Relaxed point defects in Hf3ZrN (Cm)

Each is one defect in a periodic cell, named by the atoms that it adds and removes. Nearby atoms may have rearranged, and its site needn't be the most stable one. Unless it was free, the lattice is the bulk crystal's, which may come from another functional.

Ca in place of one Zr atom (CaHf36N12Zr11), relaxed in r2SCAN:
60
Lattice="-10.3594 0 -0.0062 5.1797 9.6301 0.0031 0.015 0 -11.3176" pbc="T T T"
Hf -10.341 0 -11.321
Hf -7.789 1.567 -10.364
Hf -2.609 1.667 -10.385
Hf 2.571 7.964 -10.382
Hf -2.61 8.064 -10.361
Hf -2.608 4.79 -10.34
Hf 2.572 4.84 -10.337
N -9.143 0 -9.473
N -6.455 0 -9.455
N -3.969 3.206 -9.458
N 1.211 6.424 -9.455
N -1.269 3.203 -9.438
N -6.448 6.427 -9.441
Hf -5.257 1.626 -8.635
Hf 0.019 1.628 -8.63
Hf -5.208 4.817 -8.622
Hf -0.029 4.813 -8.618
Hf -5.161 8.002 -8.633
Hf -0.077 8.005 -8.631
Hf -7.81 0 -7.647
Hf -2.63 3.264 -7.644
Hf 2.55 6.366 -7.641
Ca -2.612 0 -7.476
Zr -7.786 3.218 -7.47
Zr -2.606 6.412 -7.467
Zr -5.27 0 -5.663
Hf -5.16 3.204 -5.664
Zr -0.063 3.206 -5.677
Zr -5.243 6.424 -5.68
Hf 0.02 6.427 -5.661
Hf -10.306 0 -5.649
Hf -7.793 1.578 -4.67
Hf -2.615 1.658 -4.653
Hf -2.613 4.788 -4.68
Hf 2.567 4.842 -4.677
Hf 2.565 7.972 -4.65
Hf -2.613 8.052 -4.666
N -9.157 0 -3.787
N -6.45 0 -3.771
N -3.979 3.217 -3.794
N -1.269 3.215 -3.776
N -6.449 6.415 -3.779
N 1.201 6.413 -3.791
Hf -5.214 4.816 -2.953
Hf -5.214 1.606 -2.947
Hf -0.034 1.609 -2.944
Hf -0.035 4.814 -2.95
Hf -5.213 8.021 -2.947
Hf -0.034 8.024 -2.944
Hf -7.814 0 -1.984
Hf -2.634 3.22 -1.973
Hf 2.545 6.41 -1.97
Zr -2.614 0 -1.82
Zr -7.793 3.209 -1.821
Zr -2.613 6.421 -1.818
Zr -5.251 0 -0.02
Hf -5.173 3.218 -0.008
Zr -0.072 3.219 -0.023
Zr -5.252 6.412 -0.026
Hf 0.007 6.412 -0.005

Ca in place of one N atom (CaHf36N11Zr12), relaxed in r2SCAN:
60
Lattice="-10.3594 0 -0.0062 5.1797 9.6301 0.0031 0.015 0 -11.3176" pbc="T T T"
Hf -5.209 3.193 -11.276
Hf -0.029 6.437 -11.273
Hf -2.587 4.781 -10.371
Hf 2.593 4.849 -10.368
Hf -7.884 1.621 -10.345
Hf -2.671 1.65 -10.303
Hf -2.704 8.009 -10.342
Hf 2.509 7.98 -10.3
N -9.13 0 -9.487
Ca -5.388 0 -9.526
N -3.968 3.294 -9.459
N 1.212 6.336 -9.456
N -1.291 3.18 -9.439
N -6.47 6.45 -9.442
Hf -0.081 1.573 -8.615
Hf 0.019 4.702 -8.61
Hf -5.161 4.928 -8.613
Hf -5.26 8.057 -8.618
Hf -5.17 2.024 -8.198
Hf 0.009 7.606 -8.195
Hf -7.954 0 -7.624
Hf -2.599 3.281 -7.612
Hf 2.58 6.349 -7.609
Zr -2.666 0 -7.49
Zr -7.799 3.178 -7.48
Zr -2.62 6.452 -7.477
Zr -5.309 0 -5.767
Hf -0.03 0 -5.654
Zr -0.071 3.173 -5.657
Zr -5.251 6.457 -5.661
Hf -5.16 3.354 -5.636
Hf 0.02 6.277 -5.633
Hf -7.829 1.571 -4.729
Hf -2.642 1.657 -4.712
Hf 2.538 7.973 -4.709
Hf -2.65 8.059 -4.725
Hf -2.614 4.8 -4.636
Hf 2.566 4.83 -4.633
N -6.488 0 -3.9
N -9.176 0 -3.808
N -3.982 3.226 -3.775
N -1.286 3.204 -3.766
N -6.466 6.427 -3.769
N 1.197 6.404 -3.772
Hf -5.263 1.598 -3.066
Hf -0.083 8.032 -3.063
Hf -0.054 1.601 -2.952
Hf -5.233 8.029 -2.955
Hf -5.221 4.844 -2.917
Hf -0.041 4.786 -2.914
Hf -7.814 0 -2.034
Hf -2.665 3.17 -1.973
Hf 2.514 6.46 -1.969
Zr -2.565 0 -1.818
Zr -7.77 3.198 -1.831
Zr -2.59 6.432 -1.828
Zr -5.215 0 -0.605
Hf -0.03 0 -0.006
Zr -0.114 3.178 -0.031
Zr -5.294 6.452 -0.034

W in place of one Hf atom (Hf35N12WZr12), relaxed in r2SCAN:
60
Lattice="-10.3594 0 -0.0062 5.1797 9.6301 0.0031 0.015 0 -11.3176" pbc="T T T"
W -10.33 0.006 -11.231
Hf -7.786 1.568 -10.36
Hf -2.598 4.776 -10.358
Hf 2.582 4.86 -10.355
Hf -2.607 8.069 -10.357
Hf -2.574 1.621 -10.35
Hf 2.606 8.015 -10.348
N -9.162 0.004 -9.479
N -3.958 3.207 -9.468
N -1.248 3.201 -9.456
N -6.427 6.435 -9.46
N 1.221 6.429 -9.465
N -6.443 0.003 -9.443
Hf -5.203 1.607 -8.627
Hf -0.031 1.594 -8.614
Hf -5.196 4.83 -8.629
Hf -0.016 4.806 -8.626
Hf -5.211 8.043 -8.618
Hf -0.024 8.029 -8.624
Hf -7.82 0.003 -7.662
Hf -2.619 3.208 -7.655
Hf 2.561 6.429 -7.652
Zr -7.776 3.213 -7.48
Zr -2.597 6.423 -7.477
Zr -2.617 0.003 -7.44
Hf -10.34 0.001 -5.651
Zr -5.261 0.002 -5.683
Hf -5.159 3.205 -5.663
Zr -0.06 3.208 -5.678
Zr -5.24 6.425 -5.681
Hf 0.02 6.428 -5.66
Hf -7.804 1.576 -4.661
Hf -2.61 1.629 -4.674
Hf -2.612 4.776 -4.687
Hf 2.567 4.857 -4.685
Hf 2.57 8.005 -4.671
Hf -2.624 8.057 -4.658
N -9.173 0.001 -3.765
N -6.467 0.002 -3.762
N -3.975 3.198 -3.797
N -1.266 3.211 -3.783
N -6.446 6.422 -3.787
N 1.204 6.435 -3.794
Hf -5.221 1.597 -2.953
Hf -5.207 4.818 -2.954
Hf -0.027 4.815 -2.951
Hf -0.049 1.615 -2.929
Hf -5.229 8.018 -2.933
Hf -0.041 8.036 -2.95
Hf -2.633 3.221 -1.989
Hf 2.547 6.413 -1.986
Hf -7.862 0.001 -1.944
Zr -7.78 3.222 -1.827
Zr -2.6 6.411 -1.824
Zr -2.534 0.001 -1.743
Zr -5.253 0.003 -0.028
Zr -0.064 3.137 -0.033
Hf -5.157 3.219 -0.01
Hf 0.023 6.417 -0.007
Zr -5.244 6.5 -0.037

W in place of one Zr atom (Hf36N12WZr11), relaxed in r2SCAN:
60
Lattice="-10.3594 0 -0.0062 5.1797 9.6301 0.0031 0.015 0 -11.3176" pbc="T T T"
Hf -5.151 3.204 -11.309
Hf 0.029 6.427 -11.306
Hf -7.787 1.586 -10.326
Hf -2.607 1.594 -10.324
Hf -2.608 4.756 -10.331
Hf 2.572 4.874 -10.328
Hf -2.608 8.044 -10.323
Hf 2.573 8.036 -10.321
N -9.157 0 -9.453
N -6.436 0 -9.442
N -3.965 3.187 -9.437
N -1.268 3.187 -9.419
N -6.448 6.443 -9.422
N 1.215 6.444 -9.434
Hf -5.178 1.571 -8.608
Hf -0.059 1.574 -8.6
Hf -5.208 4.817 -8.601
Hf -0.028 4.814 -8.598
Hf -5.238 8.057 -8.603
Hf 0.002 8.059 -8.605
Hf -7.802 0 -7.647
Hf -2.628 3.128 -7.627
Hf 2.552 6.502 -7.624
Zr -7.783 3.207 -7.478
Zr -2.604 6.423 -7.475
W -2.585 0 -7.373
Zr -5.194 0 -5.724
Hf -0.037 0 -5.698
Hf -5.165 3.227 -5.658
Zr -0.066 3.222 -5.674
Zr -5.246 6.408 -5.677
Hf 0.015 6.403 -5.654
Hf -7.797 1.568 -4.7
Hf -2.616 1.632 -4.741
Hf -2.616 4.774 -4.694
Hf 2.563 4.856 -4.691
Hf 2.564 7.998 -4.737
Hf -2.617 8.062 -4.697
N -9.163 0 -3.832
N -6.446 0 -3.818
N -3.977 3.207 -3.799
N -1.275 3.206 -3.782
N -6.455 6.424 -3.785
N 1.202 6.423 -3.796
Hf -5.211 1.596 -2.978
Hf -0.04 1.599 -2.973
Hf -5.216 4.818 -2.951
Hf -5.22 8.031 -2.976
Hf -0.031 8.034 -2.975
Hf -0.036 4.813 -2.948
Hf -7.816 0 -2.002
Hf -2.636 3.195 -1.997
Hf 2.543 6.436 -1.994
Zr -2.613 0 -1.811
Zr -7.793 3.203 -1.81
Zr -2.613 6.427 -1.807
Hf -10.335 0 -0.021
Zr -5.268 0 -0.043
Zr -0.077 3.204 -0.007
Zr -5.257 6.426 -0.01

W in place of one N atom (Hf36N11WZr12), relaxed in r2SCAN:
60
Lattice="-10.3594 0 -0.0062 5.1797 9.6301 0.0031 0.015 0 -11.3176" pbc="T T T"
Hf -5.202 3.178 -11.258
Hf -0.022 6.457 -11.255
Hf -2.596 4.771 -10.372
Hf 2.583 4.863 -10.368
Hf -7.809 1.577 -10.336
Hf -2.689 1.628 -10.281
Hf 2.491 8.006 -10.278
Hf -2.63 8.058 -10.333
W -5.426 0.002 -9.602
N -9.123 0.002 -9.463
N -1.291 3.177 -9.441
N -3.976 3.27 -9.429
N 1.204 6.365 -9.426
N -6.471 6.458 -9.444
Hf -0.062 1.576 -8.612
Hf 0.012 4.711 -8.627
Hf -5.167 4.924 -8.63
Hf -5.242 8.059 -8.615
Hf -5.163 1.982 -8.194
Hf 0.017 7.652 -8.191
Hf -7.826 0.002 -7.666
Hf -2.585 3.286 -7.604
Hf 2.595 6.348 -7.601
Zr -2.644 0.002 -7.522
Zr -7.845 3.232 -7.47
Zr -2.665 6.402 -7.467
Zr -5.273 0.002 -5.708
Hf -0.039 0.002 -5.669
Zr -0.083 3.205 -5.654
Zr -5.262 6.429 -5.657
Hf -5.175 3.348 -5.623
Hf 0.005 6.287 -5.62
Hf -7.816 1.57 -4.755
Hf -2.637 8.065 -4.752
Hf -2.638 1.676 -4.724
Hf 2.542 7.959 -4.721
Hf -2.626 4.812 -4.616
Hf 2.553 4.823 -4.613
N -9.172 0.003 -3.845
N -6.476 0.002 -3.846
N -3.993 3.233 -3.774
N -1.295 3.218 -3.756
N -6.474 6.417 -3.759
N 1.187 6.402 -3.771
Hf -5.261 1.622 -3.046
Hf -0.042 1.618 -2.974
Hf -5.222 8.017 -2.977
Hf -0.081 8.013 -3.043
Hf -5.23 4.843 -2.897
Hf -0.051 4.792 -2.894
Hf -7.872 0.002 -2.044
Hf -2.676 3.154 -1.962
Hf 2.504 6.481 -1.959
Zr -2.522 0.002 -1.931
Zr -7.786 3.201 -1.82
Zr -2.606 6.433 -1.817
Zr -5.114 0.002 -0.609
Hf 0.002 0.002 -0.001
Zr -0.102 3.169 -0.025
Zr -5.282 6.466 -0.028

P in place of one Hf atom (Hf35N12PZr12), relaxed in r2SCAN:
60
Lattice="-10.3594 0 -0.0062 5.1797 9.6301 0.0031 0.015 0 -11.3176" pbc="T T T"
Hf -5.113 3.224 -11.319
Hf 0.066 6.41 -11.315
Hf -2.598 1.608 -10.369
Hf -2.557 4.765 -10.361
Hf 2.622 4.869 -10.359
Hf 2.583 8.026 -10.366
Hf -7.792 1.535 -10.304
Hf -2.612 8.099 -10.301
N -1.208 3.136 -9.488
N -3.926 3.222 -9.461
N 1.253 6.412 -9.457
N -6.387 6.499 -9.491
N -6.388 0.002 -9.417
N -9.025 0.001 -9.264
Hf -0.008 1.548 -8.598
Hf -5.169 1.618 -8.62
Hf 0.019 4.768 -8.641
Hf -5.161 4.865 -8.644
Hf 0.011 8.016 -8.617
Hf -5.188 8.085 -8.6
Hf -2.583 3.193 -7.665
Hf 2.597 6.441 -7.662
Hf -7.698 0.002 -7.542
Zr -2.576 0.002 -7.454
Zr -7.727 3.228 -7.483
Zr -2.547 6.406 -7.48
Hf -5.168 3.2 -5.666
Zr -0.066 3.189 -5.685
Zr -5.246 6.447 -5.688
Hf 0.011 6.435 -5.663
Zr -5.258 0.002 -5.625
Hf 0 0.003 -5.593
Hf -2.633 1.641 -4.672
Hf -2.608 4.779 -4.706
Hf 2.571 4.856 -4.702
Hf 2.547 7.994 -4.669
Hf -7.825 1.576 -4.625
Hf -2.646 8.06 -4.621
N -3.989 3.219 -3.814
N -1.275 3.208 -3.782
N -6.455 6.427 -3.784
N 1.191 6.416 -3.811
N -9.203 0.003 -3.691
N -6.489 0.002 -3.721
Hf -5.212 4.831 -2.963
Hf -0.032 4.805 -2.96
Hf -5.245 1.618 -2.943
Hf -0.095 1.621 -2.905
Hf -5.275 8.015 -2.907
Hf -0.066 8.017 -2.94
Hf -2.662 3.24 -2.003
Hf 2.517 6.395 -2
Hf -7.857 0.003 -1.898
Zr -2.691 0.002 -1.843
Zr -7.773 3.231 -1.832
Zr -2.594 6.404 -1.828
P -0.445 0.006 -0.418
Zr -0.017 3.126 -0.063
Zr -5.197 6.507 -0.066
Zr -5.248 0.002 -0.011

P in place of one Zr atom (Hf36N12PZr11), relaxed in r2SCAN:
60
Lattice="-10.3594 0 -0.0062 5.1797 9.6301 0.0031 0.015 0 -11.3176" pbc="T T T"
Hf -5.149 3.197 -11.296
Zr -0.064 3.198 -11.31
Zr -5.244 6.436 -11.313
Hf 0.03 6.437 -11.292
Hf -7.799 1.588 -10.309
Hf -2.615 1.589 -10.321
Hf -2.608 4.751 -10.327
Hf 2.572 4.883 -10.324
Hf -2.619 8.046 -10.306
Hf 2.565 8.046 -10.318
N -6.452 0.002 -9.461
N -9.16 0.002 -9.45
N -3.959 3.176 -9.42
N -1.273 3.181 -9.404
N -6.453 6.453 -9.406
N 1.221 6.458 -9.416
Hf -5.217 1.578 -8.601
Hf -0.063 1.567 -8.581
Hf -5.202 4.823 -8.603
Hf -0.022 4.81 -8.6
Hf -5.241 8.066 -8.583
Hf -0.036 8.056 -8.598
Hf -7.794 0.002 -7.63
Hf -2.628 3.194 -7.609
Hf 2.55 6.44 -7.606
P 2.793 9.627 -7.569
Zr -7.78 3.217 -7.47
Zr -2.601 6.416 -7.467
Zr -5.203 0.004 -5.736
Hf -0.024 0.003 -5.712
Zr -0.044 3.249 -5.659
Zr -5.223 6.387 -5.661
Hf -5.166 3.239 -5.644
Hf 0.013 6.396 -5.641
Hf -2.607 1.666 -4.754
Hf 2.572 7.968 -4.752
Hf -7.789 1.566 -4.707
Hf -2.611 4.789 -4.669
Hf 2.569 4.845 -4.665
Hf -2.609 8.07 -4.703
N -9.168 0.003 -3.848
N -6.431 0.003 -3.823
N -3.966 3.214 -3.797
N -1.274 3.217 -3.783
N -6.454 6.419 -3.786
N 1.213 6.422 -3.793
Hf -5.2 1.597 -2.989
Hf -0.039 1.603 -2.992
Hf -5.219 8.034 -2.995
Hf -0.02 8.039 -2.986
Hf -5.214 4.817 -2.926
Hf -0.034 4.819 -2.923
Hf -7.817 0.003 -2.015
Hf -2.631 3.189 -1.983
Hf 2.549 6.448 -1.98
Zr -2.613 0.003 -1.817
Zr -7.792 3.198 -1.812
Zr -2.613 6.438 -1.809
Hf -10.331 0.002 -0.022
Zr -5.272 0.002 -0.041

P in place of one N atom (Hf36N11PZr12), relaxed in r2SCAN:
60
Lattice="-10.3594 0 -0.0062 5.1797 9.6301 0.0031 0.015 0 -11.3176" pbc="T T T"
Hf -5.155 3.206 -11.309
Hf 0.024 6.429 -11.305
Hf -7.939 1.66 -10.38
Hf -2.593 4.789 -10.364
Hf 2.586 4.846 -10.361
Hf -2.76 7.976 -10.377
Hf -2.607 1.659 -10.336
Hf 2.573 7.975 -10.334
N -9.222 0.002 -9.463
P -6.356 0.002 -9.472
N -3.939 3.256 -9.469
N 1.241 6.379 -9.466
N -1.264 3.219 -9.444
N -6.444 6.416 -9.447
Hf -0.063 1.614 -8.607
Hf -5.183 4.842 -8.618
Hf -0.003 4.793 -8.615
Hf -5.243 8.021 -8.61
Hf -5.042 1.731 -8.426
Hf 0.138 7.904 -8.423
Hf -7.973 0.002 -7.57
Hf -2.587 3.286 -7.627
Hf 2.592 6.349 -7.624
Zr -2.599 0.002 -7.467
Zr -7.779 3.18 -7.481
Zr -2.599 6.455 -7.478
Zr -5.247 0.002 -5.674
Zr -0.054 3.202 -5.674
Hf -5.155 3.251 -5.66
Zr -5.234 6.433 -5.677
Hf 0.024 6.384 -5.657
Hf -0.007 0.002 -5.617
Hf -7.803 1.57 -4.686
Hf -2.612 1.663 -4.703
Hf -2.608 4.8 -4.667
Hf 2.572 4.835 -4.664
Hf 2.568 7.972 -4.699
Hf -2.623 8.065 -4.682
N -9.156 0.002 -3.776
N -6.455 0.002 -3.793
N -3.973 3.22 -3.799
N -1.268 3.221 -3.781
N -6.448 6.414 -3.784
N 1.206 6.415 -3.795
Hf -5.22 1.607 -2.978
Hf -0.04 8.028 -2.975
Hf -0.032 1.62 -2.942
Hf -5.211 4.823 -2.946
Hf -0.032 4.812 -2.943
Hf -5.211 8.014 -2.945
Hf -7.814 0.002 -1.979
Hf -2.642 3.195 -1.987
Hf 2.537 6.439 -1.984
Zr -2.57 0.002 -1.894
Zr -7.787 3.22 -1.821
Zr -2.608 6.415 -1.818
Zr -5.061 0.002 -0.208
Hf -0.012 0.002 -0.008
Zr -0.097 3.232 -0.042
Zr -5.277 6.403 -0.045

V in place of one Hf atom (Hf35N12VZr12, net moment 0.7 μB), relaxed in r2SCAN:
60
Lattice="-10.3594 0 -0.0062 5.1797 9.6301 0.0031 0.015 0 -11.3176" pbc="T T T"
Hf -10.314 0.004 -11.317
Hf -5.169 3.2 -11.313
Hf 0.016 6.424 -11.308
Hf 2.558 4.858 -10.35
Hf 2.588 7.98 -10.35
Hf -7.76 1.592 -10.321
Hf -2.635 1.616 -10.317
Hf -2.637 4.763 -10.329
Hf -2.578 8.076 -10.329
N -9.13 0.006 -9.454
N -6.391 0.06 -9.426
N -4.025 3.148 -9.441
N -1.286 3.203 -9.432
N -6.438 6.414 -9.437
N 1.204 6.424 -9.448
V -5.216 1.607 -8.756
Hf -0.029 1.606 -8.606
Hf -5.237 4.774 -8.615
Hf -0.045 4.814 -8.607
Hf -5.19 8.021 -8.611
Hf 0.004 8.069 -8.613
Hf -7.763 0.039 -7.654
Hf -2.676 3.165 -7.652
Hf 2.552 6.419 -7.64
Zr -2.609 0.02 -7.472
Zr -7.774 3.186 -7.477
Zr -2.606 6.42 -7.487
Zr -5.249 0.039 -5.688
Hf -5.159 3.18 -5.66
Zr -0.067 3.212 -5.685
Zr -5.243 6.406 -5.683
Hf 0.015 6.434 -5.663
Hf -5.161 9.629 -5.668
Hf -7.799 1.589 -4.668
Hf -2.611 1.623 -4.665
Hf -2.62 4.777 -4.687
Hf 2.565 4.852 -4.69
Hf 2.565 7.99 -4.689
Hf -2.609 8.065 -4.688
N -9.156 -0.001 -3.805
N -6.449 0.005 -3.787
N -3.979 3.207 -3.798
N -1.273 3.211 -3.783
N -6.45 6.419 -3.783
N 1.2 6.424 -3.797
Hf -5.214 1.603 -2.955
Hf -0.035 1.607 -2.951
Hf -5.218 4.812 -2.956
Hf -0.036 4.815 -2.957
Hf -5.213 8.023 -2.958
Hf -0.032 8.034 -2.956
Hf -7.808 0.002 -1.986
Hf -2.641 3.209 -1.981
Hf 2.544 6.421 -1.982
Zr -2.604 0.004 -1.803
Zr -7.802 3.207 -1.807
Zr -2.612 6.421 -1.811
Zr -5.241 0.006 -0.014
Zr -0.095 3.206 -0.012
Zr -5.243 6.413 -0.011

V in place of one Zr atom (Hf36N12VZr11, net moment 1.2 μB), relaxed in r2SCAN:
60
Lattice="-10.3594 0 -0.0062 5.1797 9.6301 0.0031 0.015 0 -11.3176" pbc="T T T"
Hf -5.154 3.206 -11.311
Hf 0.026 6.424 -11.308
Hf -7.788 1.581 -10.334
Hf -2.608 1.605 -10.335
Hf -2.608 4.761 -10.334
Hf 2.572 4.869 -10.331
Hf -2.609 8.049 -10.331
Hf 2.571 8.025 -10.332
N -9.151 0 -9.464
N -6.445 0 -9.448
N -3.965 3.186 -9.44
N -1.269 3.185 -9.421
N -6.449 6.446 -9.424
N 1.214 6.444 -9.437
Hf -5.201 1.582 -8.611
Hf -0.034 1.584 -8.605
Hf -5.207 4.817 -8.609
Hf -0.028 4.813 -8.606
Hf -5.214 8.046 -8.608
Hf -0.022 8.049 -8.608
Hf -7.807 0 -7.64
Hf -2.628 3.175 -7.632
Hf 2.551 6.456 -7.629
Zr -7.785 3.217 -7.477
Zr -2.605 6.413 -7.474
V -2.589 0 -7.39
Zr -5.204 0 -5.713
Hf -0.021 0 -5.688
Hf -5.163 3.225 -5.659
Zr -0.065 3.222 -5.673
Zr -5.245 6.408 -5.676
Hf 0.017 6.406 -5.655
Hf -7.795 1.569 -4.699
Hf -2.616 1.644 -4.723
Hf -2.616 4.78 -4.684
Hf 2.564 4.85 -4.681
Hf 2.564 7.986 -4.72
Hf -2.615 8.061 -4.696
N -9.164 0 -3.829
N -6.444 0 -3.814
N -3.977 3.21 -3.797
N -1.274 3.209 -3.78
N -6.454 6.421 -3.783
N 1.203 6.42 -3.794
Hf -5.211 1.598 -2.973
Hf -0.04 1.601 -2.969
Hf -5.219 8.029 -2.972
Hf -0.031 8.032 -2.97
Hf -5.215 4.817 -2.948
Hf -0.036 4.813 -2.945
Hf -7.815 0 -2.004
Hf -2.636 3.199 -1.989
Hf 2.544 6.431 -1.985
Zr -2.614 0 -1.817
Zr -7.793 3.203 -1.814
Zr -2.613 6.427 -1.811
Hf -10.34 0 -0.019
Zr -5.266 0 -0.039
Zr -0.076 3.207 -0.008
Zr -5.255 6.423 -0.011

V in place of one N atom (Hf36N11VZr12), relaxed in r2SCAN:
60
Lattice="-10.3594 0 -0.0062 5.1797 9.6301 0.0031 0.015 0 -11.3176" pbc="T T T"
Hf -10.343 0 -11.32
Hf -5.196 3.205 -11.286
Hf -0.016 6.425 -11.283
Hf -2.6 4.779 -10.357
Hf 2.58 4.851 -10.354
Hf -7.781 1.573 -10.337
Hf -2.683 1.624 -10.293
Hf 2.497 8.006 -10.29
Hf -2.602 8.057 -10.334
V -5.324 0 -9.569
N -9.093 0 -9.465
N -3.983 3.262 -9.45
N -1.29 3.179 -9.44
N 1.197 6.368 -9.447
N -6.47 6.451 -9.443
Hf -0.057 1.575 -8.616
Hf -0.007 4.727 -8.62
Hf -5.187 4.903 -8.623
Hf -5.237 8.055 -8.619
Hf -5.23 1.93 -8.295
Hf -0.05 7.7 -8.292
Hf -7.823 0 -7.651
Hf -2.609 3.254 -7.621
Hf 2.57 6.376 -7.617
Zr -2.664 0 -7.528
Zr -7.843 3.237 -7.463
Zr -2.663 6.393 -7.46
Zr -5.28 0 -5.708
Hf -0.031 0 -5.674
Zr -0.088 3.203 -5.663
Zr -5.268 6.427 -5.666
Hf -5.18 3.295 -5.639
Hf 0 6.335 -5.636
Hf -7.819 1.572 -4.734
Hf -2.643 1.656 -4.707
Hf 2.536 7.975 -4.704
Hf -2.639 8.058 -4.731
Hf -2.634 4.798 -4.64
Hf 2.545 4.832 -4.637
N -9.179 0 -3.837
N -6.479 0 -3.839
N -3.999 3.22 -3.779
N -1.299 3.213 -3.768
N -6.479 6.417 -3.771
N 1.181 6.41 -3.776
Hf -5.255 1.608 -3.011
Hf -0.053 1.612 -2.972
Hf -5.233 8.018 -2.975
Hf -0.076 8.022 -3.008
Hf -5.235 4.832 -2.92
Hf -0.055 4.798 -2.917
Hf -7.866 0 -2.038
Hf -2.669 3.172 -1.97
Hf 2.511 6.458 -1.967
Zr -2.555 0 -1.873
Zr -7.791 3.2 -1.82
Zr -2.611 6.43 -1.817
Zr -5.199 0 -0.471
Zr -0.105 3.166 -0.022
Zr -5.285 6.464 -0.025
